Relaxed point defects in MoIn2O6 (P321)

Each is one defect in a periodic cell, named by the atoms that it adds and removes. Nearby atoms may have rearranged, and its site needn't be the most stable one. Unless it was free, the lattice is the bulk crystal's, which may come from another functional.

In in place of one Mo atom (In19Mo8O54, charge -3), relaxed in r2SCAN+rVV10:
81
Lattice="8.8589 0 -4.8031 -4.4295 7.6721 -4.8031 4.4295 7.6721 4.8031" pbc="T T T"
In 5.702 5.533 -7.268
In 1.94 7.641 -7.265
In 5.645 9.843 -7.269
O 4.363 4.127 -6.11
O 7.363 4.546 -6.126
O 0.254 6.694 -6.124
O 7.531 9.389 -6.11
O 1.391 9.502 -6.111
O 5.668 11.776 -6.124
O 3.139 6.738 -5.797
O 5.883 7.021 -5.798
O 4.265 9.255 -5.799
In 7.219 2.838 -4.798
In 2.758 4.781 -4.778
In -1.153 7.675 -4.798
Mo 4.429 7.672 -4.767
In 7.769 7.67 -4.777
In 2.76 10.565 -4.778
In 7.223 12.505 -4.797
O 4.214 6.099 -3.689
O 5.9 8.272 -3.69
O 3.174 8.646 -3.69
O 7.571 1.149 -3.568
O -2.79 8.211 -3.567
O 8.51 13.653 -3.569
O 2.933 3.127 -3.46
O 5.636 3.547 -3.517
O 8.85 3.59 -3.532
O 1.387 5.842 -3.484
O -1.315 5.883 -3.534
O 7.536 5.954 -3.485
O 9.113 8.648 -3.458
O 0.252 8.689 -3.515
O 7.398 10.781 -3.516
O 1.241 11.24 -3.459
O 4.365 11.223 -3.486
O 5.754 13.543 -3.53
Mo 4.448 2.539 -2.397
Mo -0.023 5.055 -2.406
Mo 8.923 5.126 -2.404
In 5.743 5.433 -2.416
In 1.833 7.655 -2.415
In 5.712 9.929 -2.416
Mo -0.027 10.221 -2.395
Mo 8.866 10.257 -2.395
Mo 4.389 12.836 -2.405
In 1.277 2.131 -2.324
In 10.804 7.714 -2.324
In 1.208 13.171 -2.326
O -0.38 1.68 -1.251
O 3.115 1.814 -1.253
O 1.24 4.137 -1.308
O 4.39 4.157 -1.318
O 7.401 4.507 -1.335
O 0.201 6.681 -1.336
O 9.085 6.679 -1.306
O 7.493 9.396 -1.319
O 1.404 9.464 -1.317
O 10.16 9.465 -1.252
O 0.012 11.74 -1.253
O 5.683 11.829 -1.335
O 2.962 12.2 -1.308
O 1.645 14.829 -1.25
O 12.019 6.504 -1.249
O 3.171 6.706 -1.115
O 5.894 7.066 -1.116
O 4.221 9.243 -1.118
In 2.789 4.809 -0.029
Mo 4.429 7.672 -0.041
In 7.728 7.684 -0.03
In 2.77 10.523 -0.03
O 4.268 6.095 0.998
O 5.876 8.322 0.997
O 3.143 8.602 0.997
O 2.964 3.195 1.346
O 1.399 5.875 1.298
O 7.502 5.948 1.296
O 9.038 8.642 1.346
O 1.284 11.178 1.345
O 4.388 11.194 1.297
In 4.43 7.671 4.801

In in place of one Mo atom (In19Mo8O54, charge -2, atomic moments summing to 0.9 μB), relaxed in r2SCAN+rVV10:
81
Lattice="8.8589 0 -4.8031 -4.4295 7.6721 -4.8031 4.4295 7.6721 4.8031" pbc="T T T"
In 5.721 5.514 -7.255
In 1.921 7.659 -7.259
In 5.644 9.863 -7.262
O 4.361 4.143 -6.132
O 7.374 4.542 -6.119
O 0.265 6.684 -6.125
O 7.516 9.385 -6.125
O 1.396 9.508 -6.115
O 5.654 11.779 -6.124
O 3.15 6.732 -5.827
O 5.885 7.03 -5.818
O 4.257 9.257 -5.811
In 7.209 2.854 -4.787
In 2.762 4.786 -4.787
In -1.132 7.66 -4.812
Mo 4.426 7.674 -4.781
In 7.76 7.675 -4.791
In 2.763 10.563 -4.78
In 7.192 12.465 -4.802
O 4.208 6.103 -3.702
O 5.896 8.266 -3.699
O 3.17 8.642 -3.702
O 7.577 1.141 -3.585
O -2.813 8.206 -3.579
O 8.515 13.66 -3.592
O 2.942 3.132 -3.468
O 5.638 3.56 -3.509
O 8.844 3.598 -3.532
O 1.389 5.84 -3.482
O -1.311 5.894 -3.523
O 7.534 5.961 -3.484
O 0.245 8.678 -3.513
O 9.107 8.659 -3.473
O 7.388 10.777 -3.513
O 1.234 11.233 -3.469
O 4.373 11.216 -3.488
O 5.778 13.534 -3.522
Mo 4.444 2.551 -2.393
Mo -0.006 5.064 -2.396
Mo 8.894 5.133 -2.398
In 5.725 5.448 -2.414
In 1.844 7.659 -2.41
In 5.707 9.907 -2.408
Mo -0.026 10.22 -2.402
Mo 8.863 10.25 -2.401
Mo 4.404 12.818 -2.402
In 1.295 2.147 -2.342
In 10.779 7.716 -2.343
In 1.233 13.152 -2.341
O 3.116 1.797 -1.26
O 1.246 4.131 -1.304
O 4.385 4.156 -1.313
O 7.396 4.522 -1.329
O 0.214 6.676 -1.325
O 9.09 6.688 -1.305
O 7.506 9.399 -1.316
O 1.392 9.471 -1.317
O 10.182 9.482 -1.268
O -0.016 11.752 -1.271
O 5.682 11.814 -1.331
O 2.968 12.192 -1.31
O -0.357 1.664 -1.235
O 12.013 6.522 -1.219
O 1.634 14.803 -1.226
O 3.171 6.706 -1.102
O 5.894 7.067 -1.103
O 4.215 9.237 -1.107
In 2.786 4.811 -0.013
Mo 4.43 7.67 -0.026
In 7.732 7.683 -0.016
In 2.771 10.524 -0.021
O 4.259 6.1 1.025
O 5.881 8.315 1.01
O 3.151 8.611 1.019
O 2.955 3.179 1.336
O 1.411 5.879 1.322
O 7.516 5.945 1.302
O 9.049 8.654 1.341
O 1.272 11.191 1.333
O 4.386 11.189 1.312
In 4.428 7.668 4.799
